Relaxed structures: P63/mmc TaS2(0001) on Fm-3m LiI(100)

9 cells of TaS2(0001) on 5 of LiI(100), with [1-100] along [001]; the film is strained by +3.8% and −0.2% in the plane and −1.3% along its normal. The learned potential PET-MAD placed the film on the substrate, for up to three pairs of terminations. DFT then relaxed up to 6 Å on each side of the interface, with the rest of the substrate held and the rest of the film rigid, and the same atoms of each slab alone.

The interface (35 I, 35 Li, 36 S and 18 Ta atoms), relaxed in r2SCAN+rVV10:
124
Lattice="4.2215 4.2215 0 -12.6645 8.443 0 0 0 43.2" pbc="T T F"
I -2.106 2.107 6.524
I -6.327 6.328 6.524
I -2.106 6.328 6.524
I -10.549 10.55 6.524
I -6.327 10.55 6.524
Li -4.216 4.223 6.79
Li 0.005 4.223 6.79
Li -12.659 8.444 6.79
Li -8.438 8.444 6.79
Li -4.216 8.444 6.79
Li -2.097 2.118 9.453
Li -6.319 6.339 9.453
Li -2.097 6.339 9.453
Li -10.54 10.561 9.453
Li -6.319 10.561 9.453
I -4.218 4.219 9.584
I 0.003 4.219 9.584
I -12.661 8.441 9.584
I -8.44 8.441 9.584
I -4.218 8.441 9.584
Li 0 0 12.503
I -2.111 2.111 12.503
I 2.111 2.111 12.503
Li -4.221 4.221 12.503
Li 0 4.221 12.503
I -6.332 6.332 12.503
I -2.111 6.332 12.503
Li -8.443 8.443 12.503
Li -4.221 8.443 12.503
I -6.332 10.554 12.503
I 0 0 15.488
Li -2.111 2.111 15.488
Li 2.111 2.111 15.488
I -4.221 4.221 15.488
I 0 4.221 15.488
Li -6.332 6.332 15.488
Li -2.111 6.332 15.488
I -8.443 8.443 15.488
I -4.221 8.443 15.488
Li -6.332 10.554 15.488
Li 0 0 18.473
I -2.111 2.111 18.473
I 2.111 2.111 18.473
Li -4.221 4.221 18.473
Li 0 4.221 18.473
I -6.332 6.332 18.473
I -2.111 6.332 18.473
Li -8.443 8.443 18.473
Li -4.221 8.443 18.473
I -6.332 10.554 18.473
I 0.001 0.008 21.396
I -4.218 4.23 21.396
I -0.007 4.22 21.399
I -8.443 8.448 21.396
I -4.227 8.443 21.398
Li -2.12 2.107 21.473
Li 2.111 2.121 21.467
Li -6.341 6.332 21.471
Li -2.105 6.344 21.466
Li -6.331 10.559 21.467
Li 0.008 0.015 24.221
Li -4.205 4.247 24.217
Li -0.02 4.206 24.229
Li -4.243 8.433 24.228
Li -8.441 8.454 24.221
I -2.128 2.096 24.406
I 2.119 2.13 24.386
I -6.352 6.326 24.401
I -2.091 6.358 24.381
I -6.326 10.562 24.388
S -0.795 3.069 27.723
S 2.484 3.993 27.724
S -6.436 4.448 27.729
S -3.17 5.385 27.735
S 0.122 6.341 27.726
S -8.776 6.817 27.722
S -5.485 7.755 27.724
S -11.136 9.131 27.732
S -7.862 10.086 27.73
Ta -0.356 1.181 29.261
Ta -2.683 3.499 29.262
Ta 0.6 4.458 29.261
Ta -5.053 5.863 29.263
Ta -1.76 6.784 29.265
Ta -10.661 7.247 29.263
Ta -7.371 8.201 29.26
Ta -4.1 9.155 29.261
Ta -9.744 10.546 29.264
S -0.8 3.063 30.798
S 2.482 3.993 30.796
S -6.437 4.456 30.795
S -3.162 5.392 30.793
S 0.129 6.34 30.797
S -8.777 6.815 30.798
S -5.49 7.751 30.797
S -11.133 9.142 30.792
S -7.851 10.088 30.793
S -2.18 1.673 33.804
S 1.103 2.612 33.804
S -4.526 4.019 33.804
S -1.242 4.957 33.804
S -6.871 6.364 33.804
S -3.588 7.302 33.804
S -9.216 8.709 33.804
S -5.933 9.648 33.804
S -8.278 11.993 33.804
Ta -0.297 1.211 35.329
Ta -2.642 3.556 35.329
Ta 0.641 4.494 35.329
Ta -4.987 5.901 35.329
Ta -1.704 6.839 35.329
Ta -10.616 7.308 35.329
Ta -7.333 8.246 35.329
Ta -4.049 9.185 35.329
Ta -9.678 10.592 35.329
S -2.182 1.67 36.869
S 1.101 2.608 36.869
S -4.527 4.015 36.869
S -1.244 4.953 36.869
S -6.873 6.36 36.869
S -3.589 7.298 36.869
S -9.218 8.706 36.869
S -5.935 9.644 36.869
S -8.28 11.989 36.869

The strained slab of P63/mmc TaS2(0001) alone (36 S and 18 Ta atoms), relaxed in r2SCAN+rVV10:
54
Lattice="4.2215 4.2215 0 -12.6645 8.443 0 0 0 22.4" pbc="T T F"
S -0.79 3.122 6.638
S 2.494 4.06 6.638
S -6.418 4.529 6.639
S -3.135 5.467 6.638
S 0.149 6.405 6.638
S -8.763 6.875 6.638
S -5.481 7.813 6.638
S -11.109 9.22 6.638
S -7.826 10.159 6.638
Ta -0.331 1.234 8.176
Ta -2.675 3.579 8.176
Ta 0.608 4.517 8.176
Ta -5.02 5.925 8.176
Ta -1.738 6.862 8.176
Ta -10.649 7.332 8.176
Ta -7.367 8.271 8.176
Ta -4.084 9.208 8.176
Ta -9.712 10.614 8.177
S -0.789 3.122 9.708
S 2.494 4.06 9.707
S -6.418 4.529 9.706
S -3.135 5.467 9.707
S 0.149 6.405 9.707
S -8.763 6.874 9.707
S -5.48 7.813 9.707
S -11.109 9.219 9.707
S -7.825 10.159 9.707
S -2.163 1.754 12.697
S 1.121 2.693 12.697
S -4.508 4.1 12.697
S -1.225 5.038 12.697
S -6.853 6.445 12.697
S -3.57 7.383 12.697
S -9.198 8.79 12.697
S -5.915 9.728 12.697
S -8.26 12.074 12.697
Ta -0.279 1.292 14.222
Ta -2.624 3.637 14.222
Ta 0.659 4.575 14.222
Ta -4.97 5.982 14.222
Ta -1.686 6.92 14.222
Ta -10.598 7.389 14.222
Ta -7.315 8.327 14.222
Ta -4.032 9.265 14.222
Ta -9.66 10.673 14.222
S -2.164 1.751 15.762
S 1.119 2.689 15.762
S -4.51 4.096 15.762
S -1.226 5.034 15.762
S -6.855 6.441 15.762
S -3.572 7.379 15.762
S -9.2 8.787 15.762
S -5.917 9.725 15.762
S -8.262 12.07 15.762
